Relaxed structures: amorphous SiO2/HfO2 with an oxide layer of 50% Bi and 50% Na

Each slab has the added oxide between SiO2 below and HfO2 above. Learned potentials melted, quenched and relaxed it. DFT then relaxed only its middle, for up to 12 steps.

A slab (Bi4Hf24Na4O104Si24), relaxed in r2SCAN:
160
Lattice="10.5 0 0 0 10.5 0 0 0 29" pbc="T T F"
O 8.519 3.264 5.443
O 7.074 5.351 5.372
O 4.987 6.878 5.532
O 9.658 9.838 5.563
O 0.181 1.954 5.711
O 0.359 4.674 5.723
O 10.15 7.222 5.734
O 5.812 2.971 5.81
O 3.707 4.437 5.846
O 2.232 6.563 5.802
O 7.643 7.976 5.812
Si 7.146 3.866 6.04
Si 6.57 6.749 6.022
Si 9.993 3.36 6.134
Si 3.713 6.039 6.194
Si 9.18 8.419 6.239
Si 0.732 6.16 6.303
Si 0.029 0.477 6.363
O 3.584 1.677 6.455
Si 4.358 3.107 6.544
O 1.559 10.446 6.571
Si 2.772 0.63 7.413
O 6.54 6.491 7.611
O 9.819 3.483 7.746
O 7.267 3.893 7.665
O 9.779 0.637 7.807
O 3.912 6.239 7.798
O 0.684 6.24 7.933
O 9.44 8.628 7.858
O 3.672 9.899 8.015
O 4.418 3.445 8.114
O 2.139 1.494 8.642
Si 8.556 4.02 8.62
Si 5.299 6.483 8.622
O 8.817 5.601 8.943
Si 9.726 9.904 8.884
O 5.235 8.018 9.174
Si 10.331 6.223 9.333
Si 4.064 9.077 9.309
Si 4.404 3.922 9.67
O 5.348 5.312 9.72
O 0.579 10.236 9.752
O 8.388 3.055 9.902
O 8.457 10.081 9.878
Si 1.298 1.21 10.024
O 10.381 7.677 10.007
O 2.973 4.335 10.244
O 0.331 2.451 10.33
O 0.524 5.159 10.351
O 5.106 2.802 10.576
O 3.502 9.28 10.701
Si 9.451 2.746 11.159
O 6.62 0.838 11.33
O 2.171 1.007 11.333
Si 1.889 5.063 11.253
Si 8.088 0.145 11.366
Bi 7.293 5.001 11.607
O 2.316 6.574 11.638
O 8.063 6.95 11.631
Bi 1.118 8.331 11.681
O 9.148 1.268 11.809
Si 5.602 2.004 11.937
Na 5.382 9.388 12.104
O 9.197 3.889 12.232
O 8.037 9.43 12.421
O 4.447 1.034 12.514
O 1.747 4.161 12.577
Si 2.868 0.779 12.782
Si 8.522 7.895 12.843
O 6.134 3.03 13.019
O 5.917 5.674 12.957
O 10.114 7.806 13.106
O 2.651 9.785 13.327
O 2.314 1.899 13.798
Si 2.067 3.525 14.065
O 5.425 8.778 14.132
O 7.782 7.479 14.238
Hf 5.498 4.646 14.547
O 3.495 4.098 14.617
Bi 3.464 8.194 14.706
O 0.77 3.565 15.038
Si 6.399 7.856 15.083
Na 9.017 5.707 15.324
O 5.395 6.577 15.334
Bi 9.649 2.006 15.527
O 7.085 4.25 15.608
O 0.411 0.456 16.043
Na 2.588 1.33 16.014
O 3.595 9.546 16.151
O 6.9 8.582 16.407
O 9.112 2.992 17.299
O 5.481 2.907 17.6
O 2.409 3.008 17.636
O 2.548 5.704 17.629
O 8.748 5.675 17.561
O 8.92 0.46 17.706
Hf 7.303 4.195 17.698
Na 0.541 4.375 17.665
O 5.628 5.463 17.793
O 5.602 0.03 17.946
Hf 0.33 9.936 17.856
O 2.157 0.462 17.97
Hf 3.908 4.185 18.141
Hf 7.472 9.578 18.086
O 1.751 8.487 18.224
O 9.421 8.465 18.168
Hf 3.694 9.659 18.164
O 4.137 7.953 19.057
Hf 2.238 6.797 19.182
Hf 9.001 6.758 19.187
Hf 5.63 1.642 19.276
Hf 9.139 1.819 19.291
Hf 2.093 1.921 19.346
O 7.386 2.851 19.288
O 7.172 8.004 19.268
Hf 5.67 6.678 19.372
O 0.323 2.867 19.464
O 0.371 6.026 19.622
O 0.238 0.289 19.695
O 3.934 2.881 19.695
O 3.884 0.349 19.82
O 7.386 0.332 19.794
O 3.883 5.52 19.818
O 7.389 5.488 19.772
O 2.116 1.503 21.432
O 5.621 1.499 21.432
O 9.118 1.502 21.435
O 5.62 6.75 21.429
O 2.115 6.754 21.434
O 9.121 6.751 21.429
O 2.119 4.224 21.629
O 5.619 4.222 21.622
O 9.12 4.223 21.631
O 2.118 9.475 21.631
O 5.62 9.472 21.625
O 9.118 9.474 21.626
Hf 0.367 0.089 21.918
Hf 3.87 0.087 21.915
Hf 7.369 0.089 21.916
Hf 0.37 5.339 21.918
Hf 3.869 5.338 21.913
Hf 7.37 5.337 21.912
Hf 2.119 2.751 23.018
Hf 5.619 2.752 23.015
Hf 9.118 2.751 23.022
Hf 2.118 8.002 23.019
Hf 5.62 8 23.015
Hf 9.118 8.001 23.015
O 0.369 1.457 23.393
O 3.868 1.455 23.387
O 7.369 1.457 23.392
O 0.369 3.899 23.445
O 3.87 3.897 23.44
O 7.365 3.899 23.442
O 0.367 6.706 23.392
O 3.871 6.704 23.388
O 7.37 6.706 23.385
O 0.366 9.149 23.443
O 3.87 9.146 23.442
O 7.368 9.148 23.442

A slab (Bi4Hf24Na4O104Si24), relaxed in r2SCAN:
160
Lattice="10.5 0 0 0 10.5 0 0 0 29" pbc="T T F"
O 1.726 0.815 5.298
O 8.563 4.352 5.352
O 8.873 7.211 5.431
O 9.904 9.843 5.419
O 4.494 1.259 5.497
O 7.326 1.817 5.622
O 9.898 2.016 5.656
O 2.766 3.223 5.679
O 5.592 3.574 5.903
Si 0.227 0.651 5.96
Si 2.967 1.622 5.99
Si 8.563 2.838 6.037
Si 8.208 5.837 6.008
O 6.58 5.995 5.96
Si 5.797 2.002 6.165
O 1.761 5.754 6.184
Si 9.53 8.482 6.247
Si 2.728 4.519 6.633
Si 5.654 4.928 6.769
O 0.451 7.987 6.801
O 4.114 5.325 6.894
Si 1.43 6.865 7.335
O 8.553 8.902 7.46
O 0.432 0.506 7.576
O 2.876 1.287 7.584
O 8.64 5.703 7.578
O 5.712 1.647 7.736
O 8.455 3.114 7.651
O 2.188 3.916 8.048
O 2.737 7.598 7.965
O 6.353 4.644 8.215
Si 7.969 4.474 8.425
Si 1.719 0.686 8.559
O 0.811 6.047 8.587
O 6.681 10.021 8.878
Si 8.082 9.222 8.957
O 4.684 8.61 9.135
O 2.211 9.781 9.135
Si 6.255 1.056 9.158
Si 1.68 4.883 9.312
Si 3.085 8.447 9.263
Na 3.832 3.002 9.559
O 7.462 1.877 9.841
O 9.389 9.672 9.752
O 1.627 1.588 9.878
O 7.278 7.987 9.857
O 8.19 4.37 10.017
O 3.093 5.252 10.039
O 5.005 1.143 10.202
O 0.712 4.059 10.239
Si 5.694 8.203 10.353
O 2.744 7.73 10.66
Si 8.024 2.962 10.933
O 5.164 6.77 10.934
Si 3.547 6.391 11.23
Si 1.648 1.031 11.444
Si 9.76 9.439 11.355
O 9.499 2.622 11.458
O 5.42 9.387 11.459
Si 4.718 0.339 11.649
Na 8.156 6.33 11.57
O 10.055 7.877 11.627
O 3.092 0.367 11.747
Si 0.305 3.579 11.748
O 0.53 10.416 11.658
O 8.398 9.994 12.051
O 1.425 2.437 12.249
O 7.034 3.181 12.158
O 3.154 5.933 12.648
O 0.158 4.812 12.697
O 5.24 1.097 12.941
Bi 0.148 7.072 13.598
Si 8.254 9.69 13.67
O 8.696 6.403 13.829
Na 2.311 4.365 13.945
O 7.148 8.515 13.904
Bi 6.564 2.248 14.041
O 9.72 9.162 14.101
O 7.818 0.621 14.347
Si 7.533 7.123 14.746
O 6.312 6.077 14.82
Bi 3.015 9.668 15.441
O 4.35 8.055 15.58
O 0.829 4.301 15.655
Bi 10.357 2.441 15.81
O 3.441 4.814 15.783
O 1.625 8.256 16.015
O 1.59 1.149 16.105
Hf 4.74 6.271 16.07
O 8.085 7.612 16.185
Na 10.063 9.215 16.244
Hf 2.02 4.634 17.25
O 8.781 2.335 17.399
O 3.281 9.948 17.544
O 5.902 2.379 17.618
O 5.957 6.642 17.672
O 8.565 9.927 17.746
O 0.704 2.9 17.791
O 0.778 6.327 17.789
O 6.061 9.866 17.802
O 3.356 6.217 17.912
Hf 7.298 8.237 17.957
O 0.807 9.835 18.045
O 3.143 3.14 18.14
Hf 1.952 8.046 18.118
Hf 7.352 1.08 18.159
Hf 2.004 1.197 18.164
Hf 4.804 2.753 19.21
O 8.783 4.642 19.175
O 8.81 7.876 19.203
Hf 9.802 2.935 19.31
Hf 4.66 9.881 19.29
Hf 10.022 6.15 19.388
Hf 4.803 6.496 19.351
Hf 9.858 9.859 19.384
O 3.536 1.042 19.501
O 3.514 8.195 19.457
O 8.706 1.146 19.683
O 5.482 4.614 19.732
O 0.738 1.146 19.781
O 6.049 1.06 19.828
O 0.79 4.552 19.845
O 0.771 8.045 19.821
O 6.071 8.116 19.784
O 4.831 2.839 21.465
O 10.081 2.839 21.459
O 4.828 6.341 21.466
O 10.079 6.34 21.461
O 4.827 9.84 21.466
O 10.078 9.838 21.46
O 2.11 2.84 21.659
O 7.358 2.84 21.663
O 2.107 6.339 21.66
O 7.356 6.343 21.663
O 2.106 9.84 21.66
O 7.356 9.841 21.663
Hf 0.995 1.09 21.943
Hf 0.997 4.588 21.944
Hf 6.246 4.591 21.95
Hf 0.994 8.089 21.944
Hf 6.245 1.091 21.951
Hf 6.243 8.091 21.953
Hf 3.581 2.838 23.05
Hf 8.833 2.84 23.047
Hf 3.579 6.338 23.05
Hf 8.832 6.34 23.047
Hf 8.832 9.839 23.047
Hf 3.578 9.839 23.05
O 4.876 1.089 23.423
O 10.127 1.091 23.415
O 4.876 4.589 23.42
O 10.128 4.588 23.415
O 4.875 8.09 23.425
O 10.127 8.09 23.418
O 2.434 1.091 23.473
O 7.686 1.091 23.476
O 2.435 4.59 23.474
O 7.688 4.592 23.475
O 2.434 8.09 23.472
O 7.687 8.092 23.476

A slab (Bi4Hf24Na4O104Si24), relaxed in r2SCAN:
160
Lattice="10.5 0 0 0 10.5 0 0 0 29" pbc="T T F"
O 9.453 1.031 5.333
O 2.692 1.472 5.345
O 0.976 9.902 5.325
O 9.105 8.671 5.532
O 3.424 9.337 5.518
O 3.265 4.152 5.568
O 4.354 6.725 5.591
O 8.498 3.562 5.714
Si 9.963 10.041 5.844
Si 2.359 10.477 5.94
O 0.69 3.065 5.963
O 5.934 4.643 6.003
Si 9.647 2.476 6.128
Si 2.338 2.895 6.095
O 8.193 6.123 6.058
Si 4.397 5.188 6.206
Si 4.208 8.184 6.338
Si 7.524 4.675 6.443
O 5.645 8.907 6.617
Si 8.807 7.499 6.665
O 10.143 7.243 7.528
O 9.979 10.101 7.467
O 2.252 0.192 7.572
O 9.347 2.107 7.691
O 2.799 2.696 7.652
O 3.351 7.867 7.691
O 7.481 0.161 7.818
O 3.961 5.355 7.774
O 7.769 8.031 7.772
Si 6.704 9.219 7.802
O 7.533 4.379 8.029
Si 9.003 0.622 8.248
Si 2.952 1.328 8.517
Si 3.072 6.487 8.527
O 1.5 6.109 8.66
O 4.458 0.77 8.78
Si 0.018 6.629 8.997
O 5.968 9.24 9.272
O 9.395 5.532 9.425
Si 8.039 4.636 9.539
O 9.322 0.772 9.824
O 2.233 1.45 9.945
O 3.637 6.533 10.035
Si 5.053 10.375 10.001
O 8.355 3.198 10.185
O 0.269 7.506 10.343
O 2.878 3.944 10.399
O 6.899 5.285 10.508
O 0.319 3.031 10.635
Si 9.441 2.141 10.702
Si 1.898 2.738 10.847
O 3.888 9.656 10.846
O 5.85 0.889 10.99
Si 3.276 5.365 11.101
O 1.882 5.793 11.834
Si 0.954 7.193 11.807
Si 6.214 4.866 11.96
O 4.598 5.166 11.991
O 6.41 3.265 12.097
O 1.999 8.354 12.149
O 9.258 1.759 12.252
Si 3.354 9.228 12.33
Si 5.931 1.755 12.37
O 2.071 2.475 12.423
O 8.755 9.567 12.64
Na 6.869 8.25 12.687
Na 10.482 4.54 12.832
O 10.354 6.86 12.92
O 2.734 0.012 13.129
O 6.91 5.692 13.136
Si 8.584 0.536 13.171
O 4.534 1.889 13.157
O 4.53 8.545 13.173
O 6.982 0.994 13.324
Si 2.979 1.568 13.461
Bi 9.875 8.224 14.635
O 9.11 0.735 14.68
O 7.805 7.859 14.749
O 2.484 1.975 14.912
Bi 7.295 5.957 15.3
Bi 4.036 8.334 15.464
Na 7.076 0.539 15.71
Bi 0.387 1.53 15.725
O 10.06 6.503 15.92
O 5.367 6.659 15.96
O 5.179 9.898 16.061
O 0.649 10.113 16.223
Na 2.67 3.714 16.343
O 9.463 1.322 17.845
O 1.476 1.816 17.772
O 4.016 4.692 17.836
O 9.231 4.654 17.849
O 3.949 8.205 17.775
O 9.2 8.342 17.78
O 6.603 1.331 17.861
O 4.111 1.385 17.908
O 1.258 4.762 17.874
O 6.513 4.771 17.89
Hf 10.389 6.489 17.949
O 1.219 8.155 17.947
O 6.449 8.258 18.022
Hf 5.236 6.506 18.19
Hf 10.461 9.855 18.165
Hf 5.21 10.058 18.151
Hf 5.222 3.044 18.374
Hf 10.44 3.119 18.44
Hf 7.91 1.248 19.423
Hf 2.658 1.327 19.389
Hf 2.6 4.836 19.441
Hf 7.872 4.801 19.424
Hf 2.593 8.23 19.402
Hf 7.865 8.286 19.414
O 8.997 6.535 19.504
O 3.714 10.011 19.541
O 3.783 6.527 19.629
O 8.991 10.031 19.639
O 8.976 3.013 19.797
O 3.761 3.064 19.766
O 1.227 10.119 19.763
O 6.485 3.038 19.905
O 1.238 6.482 19.866
O 6.483 6.477 19.872
O 6.473 10.103 19.853
O 1.238 3.09 19.956
O 2.382 4.79 21.549
O 2.381 8.295 21.547
O 2.382 1.296 21.551
O 7.633 1.296 21.553
O 7.631 4.792 21.554
O 7.63 8.293 21.552
O 5.104 1.291 21.741
O 10.354 1.299 21.748
O 5.104 4.788 21.746
O 10.352 4.794 21.745
O 5.102 8.29 21.744
O 10.353 8.295 21.747
Hf 0.972 3.047 22.035
Hf 6.222 3.04 22.034
Hf 0.967 6.544 22.031
Hf 6.218 6.54 22.035
Hf 0.968 10.046 22.033
Hf 6.219 10.041 22.034
Hf 3.636 1.29 23.135
Hf 8.885 1.295 23.138
Hf 3.633 4.788 23.135
Hf 8.884 4.793 23.138
Hf 3.631 8.289 23.132
Hf 8.881 8.293 23.137
O 2.341 3.044 23.511
O 7.59 3.044 23.511
O 2.337 6.545 23.502
O 7.586 6.547 23.509
O 2.338 10.041 23.506
O 7.588 10.044 23.509
O 4.783 3.037 23.56
O 10.033 3.046 23.564
O 4.778 6.538 23.559
O 10.029 6.543 23.56
O 4.78 10.04 23.556
O 10.03 10.045 23.559

A slab (Bi4Hf24Na4O104Si24), relaxed in r2SCAN:
160
Lattice="10.5 0 0 0 10.5 0 0 0 29" pbc="T T F"
O 9.097 1.572 5.248
O 8.231 4.339 5.337
O 7.171 6.848 5.338
O 8.261 9.441 5.394
O 0.413 10.182 5.637
Si 9.341 0.075 5.899
Si 8.939 3.014 6.04
O 5.529 4.785 6.009
Si 7.1 5.345 6.019
Si 7.196 8.347 6.026
O 5.653 8.899 6.044
O 3.192 10.084 5.989
O 5.599 0.946 6.222
O 2.897 3.779 6.461
O 10.487 3.394 6.551
Si 4.717 10.113 6.609
Si 1.708 10.411 6.621
O 1.726 1.472 7.06
O 7.702 2.66 7.064
Si 1.526 3.075 7.125
Si 4.393 4.19 7.067
Si 6.295 1.896 7.361
O 9.164 0.213 7.517
O 7.541 5.536 7.578
O 7.702 8.119 7.555
O 5.116 2.912 7.763
O 1.435 9.415 7.877
O 4.487 10.1 8.218
O 4.138 5.215 8.3
Si 7.386 6.855 8.522
O 6.744 0.899 8.552
O 1.603 3.578 8.658
Si 8.28 0.438 8.837
O 5.848 6.997 9.021
Si 1.404 9.657 9.504
O 9.049 1.632 9.627
Si 4.704 6.036 9.558
O 8.561 6.665 9.582
O 0.97 0.689 9.742
Si 4.348 10.059 9.822
O 7.985 9.741 9.992
O 2.879 9.482 10.131
Si 1.805 3.701 10.261
O 3.588 6.812 10.394
O 0.392 8.724 10.366
O 5.43 9.07 10.474
O 4.519 0.955 10.606
Si 10.368 1.518 10.591
O 5.468 5.164 10.63
O 1.617 5.246 10.674
O 3.245 3.156 10.831
O 0.542 2.947 10.919
Si 6.919 9.124 11.104
Si 8.435 6.497 11.171
O 6.014 2.941 11.38
Si 4.469 2.293 11.511
Si 2.576 6.232 11.526
O 7.922 4.998 11.557
O 7.307 7.6 11.578
Si 6.378 4.491 11.727
O 9.821 6.829 11.88
Si 0.36 8.088 11.881
O 9.941 0.895 11.975
O 1.832 7.51 12.151
O 6.727 9.876 12.509
Bi 7.859 1.216 12.718
O 3.224 5.454 12.762
O 4.429 2.061 13.108
O 10.478 9.014 13.113
O 5.963 4.874 13.246
Na 4.548 9.486 13.342
O 1.226 4.189 13.968
O 1.04 0.757 14.197
Bi 10.377 2.641 14.2
Si 2.572 5.019 14.23
O 7.311 2.591 14.287
O 8.898 0.244 14.374
Si 10.397 10.069 14.36
Hf 5.399 3.2 14.631
Bi 6.596 6.439 14.63
O 4.898 7.54 14.622
O 3.658 4.104 14.942
O 2.255 6.357 15.085
O 3.231 9.607 15.383
O 0.172 9.302 15.754
Bi 2.748 1.028 15.992
O 6.039 4.989 16.015
Hf 3.321 7.732 15.978
O 5.268 1.953 16.106
Na 7.932 1.385 16.209
O 10.352 2.15 16.188
O 4.566 7.22 17.459
O 1.968 7.843 17.644
Hf 0.378 9.233 17.75
O 3.975 0.465 17.822
O 1.499 0.565 17.761
O 3.988 3.864 17.798
O 9.228 3.942 17.832
Na 0.235 5.75 17.926
O 1.402 3.779 17.971
Hf 5.293 5.373 17.983
Hf 5.105 2.154 18.131
O 9.513 0.238 18.163
Hf 0.019 2.377 18.17
O 9.489 7.883 18.151
Na 5.47 9.289 18.307
O 6.733 0.967 18.369
O 6.324 3.677 18.87
O 6.919 6.146 18.967
Hf 2.655 3.975 19.449
Hf 8.205 4.161 19.436
Hf 2.719 0.378 19.489
Hf 8.149 0.448 19.519
Hf 2.839 7.402 19.491
O 4.044 5.72 19.594
Hf 8.291 7.359 19.593
O 3.888 2.147 19.787
O 8.952 2.292 19.799
O 3.786 9.143 19.788
O 1.157 9.275 19.833
O 1.526 5.78 19.937
O 7.204 9.147 19.875
O 1.282 2.148 19.952
O 9.233 5.726 20.098
O 2.438 0.471 21.599
O 7.69 0.479 21.606
O 2.441 3.975 21.6
O 7.691 3.969 21.606
O 2.44 7.473 21.604
O 7.69 7.473 21.605
O 5.162 0.475 21.795
O 10.411 0.473 21.795
O 5.163 3.973 21.799
O 10.413 3.975 21.797
O 5.164 7.473 21.799
O 10.411 7.474 21.798
Hf 1.027 2.224 22.081
Hf 6.28 2.224 22.091
Hf 1.028 5.725 22.087
Hf 6.277 5.722 22.088
Hf 1.028 9.224 22.085
Hf 6.277 9.225 22.086
Hf 3.691 0.472 23.184
Hf 8.943 0.473 23.189
Hf 3.691 3.971 23.187
Hf 8.943 3.972 23.19
Hf 3.692 7.472 23.188
Hf 8.942 7.473 23.189
O 2.397 2.224 23.554
O 4.838 2.221 23.613
O 7.648 2.226 23.569
O 10.091 2.222 23.61
O 2.397 5.724 23.562
O 4.838 5.722 23.613
O 7.648 5.725 23.561
O 10.089 5.723 23.613
O 2.397 9.227 23.559
O 4.838 9.223 23.61
O 7.647 9.227 23.559
O 10.089 9.224 23.613

A slab (Bi4Hf24Na4O104Si24), relaxed in r2SCAN:
160
Lattice="10.5 0 0 0 10.5 0 0 0 29" pbc="T T F"
O 8.393 4.509 5.184
O 8.244 7.063 5.173
O 7.973 9.884 5.258
O 0.347 5.81 5.395
O 7.394 2.097 5.526
O 5.726 4.216 5.659
O 3.001 4.612 5.688
Si 9.213 5.822 5.71
O 9.852 1.128 5.862
Si 8.248 0.815 6.034
Si 7.237 3.66 5.962
Si 8.273 8.459 6.015
O 0.649 3.451 6.105
Si 1.443 4.853 6.198
O 4.195 2.248 6.295
Si 4.308 3.884 6.382
O 9.821 8.393 6.452
Si 0.405 1.994 6.742
O 1.873 1.411 6.993
O 9.158 5.789 7.337
O 1.326 9.439 7.262
Si 3.43 1.327 7.382
O 7.431 8.527 7.43
O 3.8 10.243 7.487
O 7.784 0.582 7.588
O 7.485 3.846 7.575
O 1.698 5.361 7.729
Si 0.031 8.687 7.854
O 4.382 4.26 7.986
O 3.086 7.684 8.049
O 10.147 2.132 8.137
Si 2.68 9.255 8.11
Si 8.338 4.94 8.433
Si 7.905 9.722 8.469
Na 5.458 7.151 8.573
Si 1.965 6.646 8.668
O 0.535 7.417 8.725
O 9.495 9.501 8.799
O 3.798 1.893 8.854
O 7.416 5.983 9.244
Si 4.559 3.263 9.297
O 9.202 4.121 9.525
Si 10.225 2.852 9.616
O 2.224 9.715 9.563
O 6.814 9.824 9.651
O 6.025 3.138 9.936
O 1.109 3.543 10.148
O 2.254 6.022 10.12
O 3.683 3.94 10.425
O 9.753 1.72 10.666
O 4.235 9.203 10.699
Si 2.25 4.528 10.786
Si 7.614 6.638 10.764
O 9.035 7.442 10.755
O 6.298 7.615 10.767
Si 5.866 9.24 10.901
Si 2.478 9.612 11.237
O 1.315 8.367 11.45
O 1.512 0.539 11.47
Si 10.202 8.185 11.721
Si 10.419 0.699 11.78
O 7.357 5.464 11.838
O 9.68 9.74 11.833
Bi 6.678 3.446 11.941
O 6.252 9.75 12.349
O 2.3 4.519 12.397
O 3.121 9.79 12.834
O 4.85 3.636 12.885
O 10.006 7.206 12.982
O 10.223 1.405 13.216
Na 2.099 2.108 13.155
Si 3.594 4.507 13.512
Bi 5.091 8.086 13.502
O 4.102 5.977 13.87
Si 2.815 10.085 14.449
Si 10.238 7.237 14.588
O 2.914 3.662 14.708
O 1.239 10.069 14.706
O 1.312 7.225 14.821
O 7.872 0.444 14.994
Hf 9.933 0.356 14.965
O 3.323 1.036 14.999
O 6.519 7.88 15.005
O 9.441 8.61 15.024
O 3.723 8.879 15.127
O 9.622 5.912 15.328
O 7.931 3.697 15.706
Na 7.037 5.777 15.825
O 10.075 2.057 16.037
Bi 2.936 6.884 16.031
Hf 7.686 9.066 16.09
Bi 6.815 1.937 16.249
Hf 9.785 4.134 16.272
Hf 2.969 2.488 16.452
O 4.595 3.549 16.931
O 1.314 3.889 16.895
O 9.421 10.171 17.011
O 6.442 10.264 17.126
O 1.513 1.221 17.474
O 7.899 7.732 17.568
O 1.995 7.91 17.593
O 4.756 7.916 17.847
O 3.935 1.043 17.922
Hf 10.052 1.2 18.035
O 8.178 2.164 18.104
Na 10.284 8.235 18.14
O 9.636 4.495 18.233
O 2.979 5.474 18.247
O 6.7 5.166 18.308
Hf 4.931 9.864 18.343
Hf 4.573 4.273 18.806
Hf 1.294 4.347 18.867
Hf 6.523 7.253 18.896
O 2.884 3.032 19.041
Hf 3.065 7.403 19.197
Hf 2.353 0.942 19.265
Hf 7.729 3.769 19.276
O 3.122 9.544 19.412
O 0.366 10.309 19.389
O 5.875 2.851 19.511
O 0.514 2.453 19.659
O 4.865 6.209 19.684
O 1.24 6.351 19.703
O 5.971 9.156 19.887
O 7.267 6.802 20.672
O 9.548 7.949 20.843
O 8.921 3.866 20.953
O 3.848 4.327 21.178
O 3.866 0.947 21.338
O 6.479 0.945 21.287
O 9.186 1.049 21.315
O 6.377 4.392 21.297
O 3.916 7.796 21.302
Hf 10.274 9.857 21.252
O 1.094 4.419 21.521
Hf 0.425 6.416 21.503
Hf 5.356 2.673 21.673
Hf 5.462 6.207 21.703
O 1.166 0.76 21.845
Hf 0.024 2.617 21.78
Hf 5.263 9.886 22.016
O 1.188 8.364 22.051
Hf 8.037 7.628 22.375
O 6.061 8.155 22.505
Hf 7.948 4.32 22.699
O 9.341 6.052 22.711
Hf 2.642 4.422 22.823
O 8.776 9.528 22.814
Hf 7.816 1.007 22.852
Hf 2.741 1.143 22.984
Hf 2.882 7.769 22.96
O 3.989 2.743 23.214
O 6.71 2.759 23.182
O 4.067 6.035 23.223
O 6.911 5.994 23.201
O 9.185 2.676 23.333
O 1.613 6.178 23.265
O 1.511 2.752 23.386
O 3.443 9.724 23.409
O 6.2 0.064 23.591

A slab (Bi4Hf24Na4O104Si24), relaxed in r2SCAN:
160
Lattice="10.5 0 0 0 10.5 0 0 0 29" pbc="T T F"
O 4.413 2.258 5.239
O 3.94 5.146 5.289
O 2.058 3.404 5.428
O 4.41 7.723 5.543
O 5.436 10.142 5.63
O 2.868 0.084 5.699
O 1.858 6.798 5.698
O 9.622 7.086 5.747
Si 3.628 3.621 5.773
O 0.536 1.276 5.936
O 7.02 7.79 5.904
Si 4.308 0.776 5.987
Si 3.434 6.524 6.025
O 0.703 9.109 6.117
Si 5.616 8.594 6.194
O 10.113 3.799 6.268
Si 0.883 2.815 6.357
O 7.891 5.193 6.377
Si 0.564 7.515 6.375
Si 1.424 10.497 6.436
Si 8.194 6.815 6.498
Si 8.693 3.921 7.042
O 8.135 2.381 7.089
O 3.928 3.719 7.362
O 4.317 1.161 7.579
O 3.536 6.479 7.635
O 5.439 8.671 7.811
O 1.507 2.741 7.873
O 0.491 7.145 7.971
O 1.609 0.13 8.058
O 6.822 0.281 8.107
O 8.406 7.182 8.079
Si 4.563 2.6 8.316
Si 7.302 1.797 8.373
O 6.127 2.892 8.414
O 8.848 4.271 8.602
Si 1.221 1.483 8.86
Si 9.74 7.282 9.017
Si 6.03 9.64 8.961
O 10.127 1.523 9.065
Si 3.481 6.432 9.269
O 9.818 8.755 9.699
O 4.125 2.75 9.84
O 7.776 1.697 9.949
O 2.489 5.278 9.897
O 5.007 6.235 9.854
O 2.816 7.832 9.858
O 4.847 10.234 9.92
O 7.06 8.92 9.964
O 9.691 6.119 10.136
Si 8.874 4.704 10.155
O 1.903 1.601 10.328
Si 9.333 1.77 10.438
O 7.358 5.02 10.609
O 9.405 3.324 10.945
Si 3.157 2.347 11.064
Si 5.98 5.815 11.134
Si 9.954 9.332 11.209
O 9.779 0.488 11.355
Na 6.208 2.942 11.351
Si 2.416 8.069 11.431
Si 2.033 5.138 11.496
Si 4.593 10.225 11.533
Si 7.072 8.678 11.573
O 0.927 8.779 11.668
O 6.497 7.208 11.847
O 4.062 1.246 11.912
O 2.771 3.654 11.916
O 0.584 5.072 12.05
O 8.639 8.803 12.048
O 3.475 9.167 12.015
O 5.326 4.812 12.137
O 2.671 6.6 12.122
O 6.05 9.831 12.194
Na 4.061 5.18 13.858
Bi 9.72 6.179 14.019
O 0.607 7.808 14.446
O 8.173 7.224 14.963
Bi 0.809 9.789 15.243
O 0.033 5.252 15.765
O 3.169 5.84 15.765
Na 4.926 7.404 16.442
Bi 1.444 6.792 16.493
O 2.336 9.318 16.53
Na 6.857 1.857 16.601
O 9.706 9.484 16.565
O 5.285 3.586 16.695
O 8.042 4.024 16.832
Hf 8.148 7.963 16.767
O 6.708 9.325 16.8
Bi 3.306 4.122 17.246
Hf 9.658 4.703 17.818
O 6.844 6.669 17.791
O 9.331 6.668 17.881
Hf 6.442 4.637 18.046
O 1.14 0.714 18.257
O 8.225 1.05 18.288
O 1.219 5.45 18.26
O 4.471 5.544 18.262
O 4.483 8.484 18.288
O 4.54 0.496 18.352
Hf 2.76 9.672 18.622
Hf 9.825 10.138 18.58
Hf 6.195 9.637 18.741
O 0.732 8.67 18.897
O 8.322 8.805 18.91
O 10.167 3.067 19.122
O 2.979 2.937 19.335
O 6.232 2.946 19.294
O 8.188 4.582 19.258
Hf 4.634 1.807 19.838
Hf 1.249 1.981 19.81
Hf 8.217 2.317 19.777
Hf 7.945 6.83 19.753
Hf 4.537 6.987 19.805
Hf 1.208 6.878 19.87
O 2.835 8.233 20.026
O 6.245 8.19 20.101
O 2.808 0.533 20.303
O 6.337 0.58 20.302
O 9.862 0.753 20.317
O 6.239 5.719 20.284
O 2.846 5.794 20.396
O 9.861 6.178 20.382
O 4.585 1.79 21.948
O 8.086 1.79 21.948
O 1.084 1.792 21.95
O 1.084 7.043 21.957
O 4.584 7.041 21.952
O 8.089 7.039 21.955
O 1.087 4.517 22.15
O 4.585 4.516 22.148
O 8.088 4.515 22.148
O 1.087 9.765 22.147
O 4.587 9.764 22.145
O 8.091 9.763 22.147
Hf 2.837 0.379 22.433
Hf 6.339 0.378 22.432
Hf 9.838 0.379 22.434
Hf 2.836 5.631 22.441
Hf 6.338 5.628 22.439
Hf 9.837 5.631 22.442
Hf 1.086 3.043 23.536
Hf 4.586 3.041 23.534
Hf 8.087 3.041 23.534
Hf 1.087 8.295 23.54
Hf 4.587 8.294 23.536
Hf 8.089 8.293 23.538
O 2.839 1.748 23.904
O 6.337 1.749 23.902
O 9.834 1.747 23.907
O 2.842 7 23.912
O 6.334 7 23.907
O 9.835 6.998 23.916
O 2.835 4.189 23.963
O 6.337 4.189 23.962
O 9.837 4.188 23.964
O 2.836 9.441 23.96
O 6.339 9.441 23.959
O 9.839 9.44 23.963
